Relaxed surfaces of TlHf8B6In2N2Pb (P3m1)

Miller indices refer to the conventional cell with roughly a = 3.2 Å, c = 33.4 Å. A slab's termination, or an adsorbate's site, needn't be the most stable one. Unless it was free, the lattice is the bulk crystal's, which may come from another functional.

A (0001) slab (6 B, 8 Hf, 2 In, 2 N, 1 Pb and 1 Tl atoms), relaxed in r2SCAN with the first 15 atoms held:
20
Lattice="3.204 0 0 -1.602 2.7748 0 0 0 45.2349" pbc="T T F"
B 1.602 0.925 11.666
B 0 1.85 11.661
Hf 0 0 13.388
B 1.602 0.925 15.116
B 0 1.85 15.117
Hf 0 0 16.848
B 1.602 0.925 18.563
B 0 1.85 18.575
Hf 0 0 20.217
In 1.602 0.925 22.699
Hf 0 0 25.169
N 0 1.85 26.415
Hf 1.602 0.925 27.692
In 0 0 30.159
Hf 1.602 0.925 32.62
Tl 1.602 0.925 7.418
Hf 0 0 10.015
N 0 1.85 33.884
Hf 0 0 35.136
Pb 1.602 0.925 37.81

A (10-13) slab (24 B, 32 Hf, 8 In, 8 N, 4 Pb and 4 Tl atoms), relaxed in r2SCAN with the first 40 atoms held:
80
Lattice="3.204 0 0 1.602 34.4177 0 0 0 28.983" pbc="T T F"
B 3.204 8.962 11.885
Tl 3.204 31.973 11.901
B 3.204 1.817 12.01
N 3.204 24.704 11.996
Hf 1.602 7.073 12.367
Hf 1.602 23.272 12.592
B 3.204 5.17 12.846
B 1.602 1.598 12.909
In 3.204 12.974 12.885
N 1.602 16.804 12.886
In 3.204 20.661 12.894
Hf 1.602 10.343 13.182
Hf 1.602 34.185 13.406
B 1.602 4.945 13.743
B 3.204 8.526 13.682
Pb 1.602 28.235 13.829
Hf 3.204 17.819 14.093
Hf 3.204 25.492 14.099
Hf 3.204 3.045 14.223
Hf 1.602 15.148 14.38
B 1.602 8.29 14.577
Tl 1.602 31.302 14.594
B 1.602 1.146 14.703
N 1.602 24.032 14.688
Hf 3.204 6.402 15.06
Hf 3.204 22.601 15.284
B 1.602 4.499 15.538
B 3.204 0.927 15.601
In 1.602 12.303 15.577
N 3.204 16.133 15.579
In 1.602 19.989 15.587
Hf 3.204 9.671 15.874
Hf 3.204 33.514 16.098
B 3.204 4.274 16.436
B 1.602 7.855 16.375
Pb 3.204 27.564 16.522
Hf 1.602 17.148 16.785
Hf 1.602 24.821 16.791
Hf 1.602 2.374 16.915
Hf 3.204 14.477 17.072
In 3.204 14.295 7.529
Hf 1.602 11.532 7.805
B 3.204 9.966 8.446
Hf 1.602 16.46 9.122
B 1.602 9.591 9.205
Hf 3.204 7.676 9.731
In 1.602 13.593 10.147
N 3.204 17.548 10.132
B 1.602 5.923 10.256
Hf 3.204 11.011 10.546
Pb 3.204 28.8 10.866
B 3.204 5.571 10.995
B 1.602 9.178 10.992
Hf 1.602 18.418 11.398
Hf 1.602 3.665 11.587
Hf 1.602 26.137 11.561
Hf 3.204 15.77 11.682
B 3.204 7.54 17.148
B 3.204 0.51 17.402
N 3.204 23.351 17.383
Tl 3.204 30.507 17.542
Hf 1.602 5.767 17.682
Hf 1.602 21.871 17.954
B 1.602 0.29 18.291
B 3.204 3.883 18.276
N 1.602 15.34 18.34
In 3.204 19.27 18.277
Hf 1.602 32.819 18.74
B 1.602 3.541 19.019
Hf 3.204 16.432 19.345
Hf 3.204 1.793 19.539
Hf 3.204 24.002 19.478
Pb 1.602 26.685 19.605
B 3.204 34.317 20.057
N 1.602 22.625 20.183
Hf 3.204 21.205 20.55
Tl 1.602 29.923 20.518
B 1.602 33.988 20.81
In 1.602 18.565 20.96
Hf 3.204 32.454 21.466

A (10-11) slab (24 B, 32 Hf, 8 In, 8 N, 4 Pb and 4 Tl atoms), relaxed in r2SCAN with the first 34 atoms held:
80
Lattice="3.204 0 0 1.602 33.5109 0 0 0 27.9128" pbc="T T F"
B 1.602 10.518 11.767
In 3.204 22.139 11.805
Tl 1.602 32.915 11.772
B 3.204 3.556 12.117
Hf 3.204 27.101 12.217
B 3.204 6.994 12.403
N 1.602 18.331 12.417
B 3.204 10.429 12.688
Hf 1.602 1.829 12.902
In 3.204 14.551 13.031
N 1.602 25.755 13.033
Hf 1.602 5.195 13.181
Hf 3.204 19.527 13.444
Hf 1.602 8.643 13.468
Hf 1.602 12.001 13.747
Hf 3.204 24.438 13.852
B 3.204 3.398 13.96
B 3.204 6.842 14.246
Hf 1.602 16.936 14.157
Pb 3.204 29.535 14.276
B 3.204 10.288 14.533
Tl 3.204 32.685 14.537
In 1.602 21.909 14.57
B 1.602 3.326 14.882
Hf 1.602 26.871 14.982
B 1.602 6.764 15.168
N 3.204 18.102 15.182
B 1.602 10.2 15.453
Hf 3.204 1.599 15.667
In 1.602 14.321 15.796
N 3.204 25.525 15.799
Hf 3.204 4.965 15.947
Hf 3.204 8.413 16.233
Hf 1.602 19.297 16.209
In 3.204 15.004 7.539
Hf 1.602 8.999 8.12
Hf 1.602 12.375 8.256
Pb 3.204 29.768 8.305
Hf 1.602 17.404 8.755
B 3.204 7.376 8.864
Tl 3.204 33.151 8.855
B 3.204 10.681 9.05
B 1.602 7.177 9.638
N 3.204 18.637 9.575
Hf 1.602 27.288 9.556
B 1.602 10.609 9.948
Hf 3.204 2.036 10.229
In 1.602 14.74 10.238
N 3.204 25.927 10.169
Hf 3.204 5.46 10.489
Hf 1.602 19.691 10.691
Hf 3.204 8.874 10.779
Hf 3.204 12.213 10.967
Hf 1.602 24.71 11.092
B 1.602 3.64 11.216
Pb 1.602 29.831 11.306
Hf 3.204 17.126 11.391
B 1.602 7.069 11.515
Hf 3.204 11.842 16.432
Hf 1.602 24.154 16.602
B 1.602 3.197 16.712
Hf 3.204 16.75 16.915
B 1.602 6.624 17.013
B 1.602 10.118 17.325
In 3.204 21.64 17.338
Pb 1.602 29.146 17.406
B 3.204 3.126 17.625
Tl 1.602 32.319 17.603
B 3.204 6.467 17.818
B 3.204 10.078 17.831
Hf 3.204 26.51 17.766
N 1.602 17.792 18.038
Hf 1.602 1.365 18.366
Hf 1.602 4.846 18.628
N 1.602 25.268 18.673
Hf 3.204 19.029 18.856
Hf 3.204 23.92 19.267
B 3.204 2.982 19.494
B 1.602 2.945 19.987
In 1.602 21.388 20.106

A (01-12) slab (24 B, 32 Hf, 8 In, 8 N, 4 Pb and 4 Tl atoms), relaxed in r2SCAN with the first 44 atoms held:
80
Lattice="3.204 0 0 0 33.8538 0 0 0 29.6099" pbc="T T F"
Hf 1.602 13.926 11.802
Hf 0 29.1 12.094
B 0 5.34 12.292
Hf 1.602 10.602 12.355
Hf 1.602 21.604 12.402
Hf 1.602 7.189 12.922
In 0 24.189 12.91
Tl 0 1.23 12.974
B 0 12.458 12.984
In 1.602 16.678 13.22
N 1.602 27.996 13.215
Hf 1.602 3.857 13.475
Pb 0 31.965 13.493
B 0 9.047 13.551
Hf 0 19.267 13.728
B 1.602 12.598 13.898
B 0 5.638 14.117
Hf 0 26.92 14.331
N 1.602 20.647 14.436
B 1.602 9.197 14.463
Hf 0 14.381 14.539
Hf 1.602 29.555 14.831
B 1.602 5.794 15.029
Hf 0 11.057 15.092
Hf 0 22.058 15.139
In 1.602 24.644 15.647
Tl 1.602 1.684 15.712
Hf 0 7.644 15.659
B 1.602 12.913 15.721
In 0 17.132 15.958
N 0 28.451 15.952
Hf 0 4.312 16.213
Pb 1.602 32.42 16.23
B 1.602 9.502 16.288
Hf 1.602 19.721 16.465
B 0 13.053 16.635
B 1.602 6.092 16.854
Hf 1.602 27.375 17.068
B 0 9.652 17.201
N 0 21.102 17.173
Hf 1.602 14.836 17.277
Hf 0 30.01 17.568
B 0 6.249 17.766
Hf 1.602 11.512 17.829
Tl 0 0.368 7.236
Pb 0 30.722 7.608
Hf 1.602 3.081 8.047
B 0 4.62 8.792
Hf 1.602 28.629 9.458
B 1.602 4.93 9.556
Tl 1.602 0.735 10.079
Hf 0 6.784 10.252
N 0 27.463 10.391
In 0 16.3 10.501
Pb 1.602 31.503 10.509
Hf 0 3.363 10.793
B 1.602 8.506 10.907
Hf 1.602 18.9 11.103
B 1.602 5.187 11.383
N 0 20.3 11.592
Hf 1.602 26.509 11.589
B 0 8.786 11.676
Hf 1.602 22.548 17.845
Hf 1.602 8.049 18.338
In 0 25.121 18.38
B 0 13.326 18.45
N 1.602 29.037 18.757
In 1.602 17.69 18.888
B 0 9.876 19.048
Hf 0 20.296 19.205
B 1.602 13.47 19.354
Hf 0 27.861 19.674
B 1.602 10.127 19.808
Hf 0 15.274 19.946
N 1.602 21.596 20.016
Hf 0 11.811 20.489
Hf 0 22.995 20.488
In 1.602 25.601 21.104
B 1.602 13.749 21.205
B 0 13.821 21.687

A (01-11) slab (24 B, 32 Hf, 8 In, 8 N, 4 Pb and 4 Tl atoms), relaxed in r2SCAN with the first 35 atoms held:
80
Lattice="3.204 0 0 -1.602 33.5109 0 0 0 27.9102" pbc="T T F"
Hf 1.602 28.249 11.664
B 1.602 4.7 11.764
In 0 15.776 11.772
B 0 11.655 12.114
In 1.602 23.287 12.076
B 0 8.219 12.4
Hf 1.602 18.315 12.489
B 0 4.781 12.686
N 0 27.057 12.691
Hf 1.602 13.38 12.899
Tl 0 0.63 13.031
Hf 1.602 10.022 13.178
N 0 19.633 13.308
Pb 1.602 30.99 13.292
Hf 1.602 6.573 13.465
Hf 1.602 3.207 13.744
Hf 1.602 25.893 13.716
B 0 11.82 13.957
Hf 1.602 20.982 14.124
B 0 8.374 14.243
Hf 0 28.479 14.429
B 0 4.929 14.529
In 1.602 16.006 14.537
In 0 23.517 14.841
B 1.602 11.885 14.88
B 1.602 8.449 15.165
Hf 0 18.545 15.254
B 1.602 5.011 15.451
N 1.602 27.287 15.456
Hf 0 13.609 15.665
Tl 1.602 0.859 15.796
Hf 0 10.251 15.944
N 1.602 19.863 16.073
Pb 0 31.22 16.057
Hf 0 6.803 16.23
Tl 0 0.22 7.283
Pb 1.602 30.21 7.309
Hf 1.602 6.215 8.117
Hf 1.602 2.833 8.265
B 0 7.84 8.864
B 0 4.537 9.036
In 1.602 15.602 9.039
Hf 0 27.981 8.997
B 1.602 8.031 9.641
Hf 0 18.144 9.841
N 1.602 26.747 9.835
B 1.602 4.598 9.944
Tl 1.602 0.358 10.161
Hf 0 13.152 10.2
Pb 0 30.767 10.26
N 1.602 19.496 10.449
Hf 0 9.754 10.484
Hf 0 6.339 10.773
Hf 0 2.973 10.944
Hf 0 25.704 10.951
B 1.602 11.581 11.219
Hf 0 20.713 11.381
B 1.602 8.144 11.512
Hf 0 3.365 16.431
Hf 0 26.103 16.482
B 1.602 12.017 16.708
Hf 0 21.247 16.861
B 1.602 8.59 17.009
Hf 1.602 28.667 17.174
B 1.602 5.093 17.321
In 0 16.328 17.492
B 0 12.086 17.62
In 1.602 23.758 17.608
B 0 5.135 17.829
B 0 8.741 17.813
Hf 1.602 18.895 18.032
N 0 27.615 18.294
Hf 1.602 13.843 18.358
Hf 1.602 10.362 18.621
N 0 20.121 18.949
Hf 1.602 26.375 19.12
B 0 12.228 19.491
Hf 1.602 21.473 19.536
B 1.602 12.271 19.978
In 0 24.015 20.369

A (10-12) slab (24 B, 32 Hf, 8 In, 8 N, 4 Pb and 4 Tl atoms), relaxed in r2SCAN with the first 46 atoms held:
80
Lattice="3.204 0 0 0 33.8538 0 0 0 29.615" pbc="T T F"
B 0 6.317 11.731
Hf 1.602 1.128 11.807
Hf 1.602 24.039 11.864
B 0 9.717 12.297
Hf 1.602 4.46 12.361
In 0 21.46 12.373
N 1.602 17.615 12.671
Pb 1.602 29.084 12.702
Hf 1.602 7.873 12.928
B 0 2.605 12.99
In 0 13.797 12.974
Hf 0 26.371 13.189
Tl 1.602 32.203 13.22
Hf 1.602 11.197 13.48
B 0 6.014 13.556
Hf 0 18.723 13.793
B 1.602 2.459 13.903
N 1.602 24.963 13.893
B 0 9.426 14.123
Hf 1.602 16.083 14.292
Hf 0 0.673 14.544
B 1.602 5.862 14.469
Hf 0 23.584 14.601
B 1.602 9.262 15.034
Hf 0 4.005 15.098
In 1.602 21.005 15.11
N 0 17.16 15.409
Pb 0 28.63 15.439
B 1.602 2.15 15.727
Hf 0 7.418 15.665
In 1.602 13.342 15.712
Hf 1.602 25.916 15.926
Tl 0 31.748 15.958
Hf 0 10.742 16.217
B 1.602 5.56 16.294
Hf 1.602 18.268 16.53
B 0 2.004 16.64
N 0 24.509 16.63
B 1.602 8.971 16.861
Hf 0 15.628 17.029
B 0 5.407 17.206
Hf 1.602 0.218 17.281
Hf 1.602 23.129 17.338
Hf 1.602 3.55 17.835
B 0 8.808 17.771
In 0 20.55 17.847
In 0 14.688 7.531
Hf 1.602 11.957 8.028
B 0 10.447 8.791
Hf 1.602 16.973 8.947
B 1.602 10.129 9.575
Pb 0 29.359 9.676
N 0 18.139 9.866
In 1.602 14.197 10.197
Hf 0 8.273 10.254
Tl 0 32.647 10.353
Hf 1.602 26.765 10.58
Hf 0 11.652 10.801
B 1.602 6.556 10.929
Hf 1.602 19.105 11.059
N 0 25.344 11.061
B 1.602 9.861 11.39
Hf 0 16.488 11.553
N 1.602 16.596 18.223
Hf 1.602 7.011 18.344
B 0 1.735 18.455
Pb 1.602 28.003 18.556
Hf 0 25.358 18.681
Tl 1.602 31.148 18.993
B 0 5.184 19.055
Hf 0 17.777 19.13
B 1.602 1.59 19.36
N 1.602 24.044 19.492
B 1.602 4.93 19.813
Hf 0 22.653 19.973
Hf 0 33.639 19.958
Hf 0 3.243 20.498
In 1.602 20.042 20.568
B 1.602 1.312 21.21
B 0 1.242 21.698

A (10-10) slab (24 B, 32 Hf, 8 In, 8 N, 4 Pb and 4 Tl atoms), relaxed in r2SCAN with the first 40 atoms held:
80
Lattice="3.204 0 0 0 33.3958 0 0 0 27.0241" pbc="T T F"
Hf 0 2.527 11.2
Hf 0 5.904 11.2
Hf 0 9.364 11.2
Hf 0 12.734 11.2
Hf 0 17.686 11.2
In 0 22.676 11.2
Hf 0 27.655 11.2
B 1.602 4.178 12.125
B 1.602 7.634 12.125
B 1.602 11.092 12.125
N 1.602 18.932 12.125
N 1.602 26.382 12.125
Tl 0 0.017 13.05
B 0 4.183 13.05
B 0 7.633 13.05
B 0 11.08 13.05
In 0 15.216 13.05
Hf 0 20.209 13.05
Hf 0 25.137 13.05
Pb 0 30.252 13.05
Hf 1.602 2.527 13.974
Hf 1.602 5.904 13.974
Hf 1.602 9.364 13.974
Hf 1.602 12.734 13.974
Hf 1.602 17.686 13.974
In 1.602 22.676 13.974
Hf 1.602 27.655 13.974
B 0 4.178 14.899
B 0 7.634 14.899
B 0 11.092 14.899
N 0 18.932 14.899
N 0 26.382 14.899
Tl 1.602 0.017 15.824
B 1.602 4.183 15.824
B 1.602 7.633 15.824
B 1.602 11.08 15.824
In 1.602 15.216 15.824
Hf 1.602 20.209 15.824
Hf 1.602 25.137 15.824
Pb 1.602 30.252 15.824
Pb 0 29.99 7.028
Tl 0 0.063 7.296
In 0 15.249 7.53
Hf 1.602 2.578 8.472
Hf 1.602 12.702 8.471
Hf 1.602 17.731 8.548
Hf 1.602 27.62 8.522
Hf 1.602 5.906 8.565
Hf 1.602 9.355 8.57
N 0 19.031 9.263
N 0 26.318 9.25
B 0 4.204 9.384
B 0 7.631 9.381
B 0 11.068 9.385
Pb 1.602 30.284 10.016
Tl 1.602 33.387 10.176
B 1.602 4.191 10.296
B 1.602 7.632 10.296
B 1.602 11.074 10.294
In 1.602 15.201 10.252
Hf 1.602 20.166 10.291
Hf 1.602 25.182 10.275
Hf 0 2.458 16.658
Hf 0 5.874 16.723
Hf 0 9.386 16.72
Hf 0 12.799 16.657
Hf 0 17.737 16.745
In 0 22.673 16.749
Hf 0 27.616 16.734
B 1.602 4.081 17.691
B 1.602 7.63 17.699
B 1.602 11.178 17.693
N 1.602 18.876 17.776
N 1.602 26.47 17.763
B 0 4.104 18.204
B 0 7.628 18.232
B 0 11.154 18.202
Hf 0 20.187 18.478
Hf 0 25.159 18.474
In 1.602 22.676 19.502

A (10-14) slab (24 B, 32 Hf, 8 In, 8 N, 4 Pb and 4 Tl atoms), relaxed in r2SCAN with the first 40 atoms held:
80
Lattice="3.204 0 0 0 35.1919 0 0 0 28.7633" pbc="T T F"
Hf 1.602 6.261 11.799
Hf 0 15.033 11.79
B 1.602 0.761 11.92
B 0 4.327 12.131
Pb 0 28.124 12.242
Hf 1.602 25.368 12.301
Hf 0 34.089 12.275
In 0 12.105 12.766
N 0 23.868 12.777
Hf 1.602 9.459 12.861
B 1.602 4.034 13.008
N 1.602 15.924 13.061
B 0 7.609 13.221
Tl 0 31.124 13.239
Hf 0 2.103 13.341
Hf 1.602 22.396 13.262
In 0 19.768 13.364
B 1.602 0.172 13.674
B 1.602 7.306 14.095
Hf 0 16.844 14.341
Hf 0 5.386 14.432
Hf 1.602 14.158 14.423
B 0 35.078 14.553
B 1.602 3.452 14.764
Hf 0 24.493 14.934
Pb 1.602 27.249 14.875
Hf 1.602 33.214 14.909
In 1.602 11.23 15.399
N 1.602 22.993 15.41
Hf 0 8.584 15.495
B 0 3.159 15.641
N 0 15.049 15.694
B 1.602 6.734 15.854
Hf 0 21.521 15.896
Tl 1.602 30.249 15.872
Hf 1.602 1.227 15.974
In 1.602 18.893 15.997
B 0 34.489 16.307
B 0 6.431 16.728
Hf 1.602 15.969 16.974
In 0 13.845 7.54
Hf 1.602 11.067 7.603
B 0 9.451 8.11
B 1.602 9.013 8.835
Hf 0 7.063 9.212
Hf 1.602 15.893 9.283
B 1.602 5.272 9.603
In 1.602 12.949 10.1
B 0 4.87 10.314
Hf 0 10.322 10.288
N 0 16.905 10.371
Tl 1.602 32.155 10.391
B 1.602 8.458 10.585
Hf 1.602 2.938 10.772
B 0 1.142 11.173
B 0 8.148 11.45
Hf 1.602 17.67 11.704
Hf 1.602 4.566 17.012
Hf 0 13.322 17.052
B 1.602 34.229 17.184
B 0 2.628 17.442
Hf 0 32.319 17.5
Hf 1.602 23.62 17.591
Pb 0 26.336 17.889
N 0 22.088 18.029
B 1.602 2.229 18.158
N 1.602 14.061 18.389
Hf 0 0.447 18.538
Hf 1.602 20.564 18.497
In 0 17.954 18.625
B 1.602 33.717 18.917
Tl 0 29.37 19.024
Hf 0 15.061 19.482
B 0 33.339 19.65
Hf 0 22.524 20.174
Hf 1.602 31.773 20.197
Pb 1.602 25.183 20.645
N 1.602 21.11 20.795
Hf 0 19.671 21.041
In 1.602 17.026 21.269

A (01-13) slab (24 B, 32 Hf, 8 In, 8 N, 4 Pb and 4 Tl atoms), relaxed in r2SCAN with the first 43 atoms held:
80
Lattice="3.204 0 0 -1.602 34.4177 0 0 0 29.2639" pbc="T T F"
B 0 5.849 11.877
In 1.602 17.225 11.901
B 0 13 12.001
Hf 0 19.846 12.201
Hf 0 27.523 12.194
Hf 1.602 7.742 12.358
Hf 1.602 30.19 12.482
B 0 9.644 12.837
N 1.602 21.278 12.797
Tl 0 1.806 12.885
B 1.602 13.212 12.901
Hf 1.602 4.465 13.175
Hf 0 15.04 13.399
Hf 0 22.741 13.386
Pb 1.602 33.157 13.649
B 0 6.291 13.673
B 1.602 9.867 13.735
In 1.602 25.358 13.687
N 0 29.178 13.688
Hf 0 11.771 14.214
B 1.602 6.52 14.57
In 0 17.896 14.594
B 1.602 13.671 14.693
Hf 1.602 20.517 14.893
Hf 1.602 28.194 14.886
Hf 0 8.414 15.051
Hf 0 30.861 15.175
B 1.602 10.315 15.53
N 0 21.95 15.49
Tl 1.602 2.477 15.577
B 0 13.883 15.594
Hf 0 5.136 15.868
Hf 1.602 15.712 16.091
Hf 1.602 23.412 16.078
Pb 0 33.828 16.342
B 1.602 6.962 16.366
B 0 10.538 16.428
In 0 26.029 16.379
N 1.602 29.849 16.38
Hf 1.602 12.442 16.906
B 0 7.191 17.262
In 1.602 18.567 17.286
B 0 14.342 17.386
Tl 0 0.483 7.247
Hf 1.602 3.273 7.821
Pb 1.602 31.403 7.879
B 0 4.864 8.444
B 1.602 5.227 9.185
Hf 0 7.139 9.728
Hf 0 29.476 9.905
Tl 1.602 1.084 10.043
B 1.602 8.888 10.251
Hf 0 3.757 10.535
Pb 0 32.445 10.697
N 1.602 28.393 10.932
B 1.602 5.625 10.984
B 0 9.241 10.996
Hf 1.602 11.157 11.574
Hf 0 21.174 17.591
Hf 0 28.841 17.582
Hf 1.602 9.039 17.685
Hf 1.602 31.485 17.856
N 1.602 22.616 18.179
B 0 10.932 18.276
B 1.602 14.529 18.283
Hf 0 16.41 18.727
Hf 0 24.1 18.745
B 1.602 11.279 19.02
In 1.602 26.701 19.07
N 0 30.623 19.13
Hf 0 13.038 19.53
B 1.602 14.944 20.053
Hf 1.602 29.53 20.142
In 0 19.295 20.223
Hf 1.602 21.95 20.273
B 0 15.285 20.818
N 0 23.308 20.978
Hf 1.602 24.742 21.341
Hf 1.602 16.861 21.376
In 0 27.391 21.747
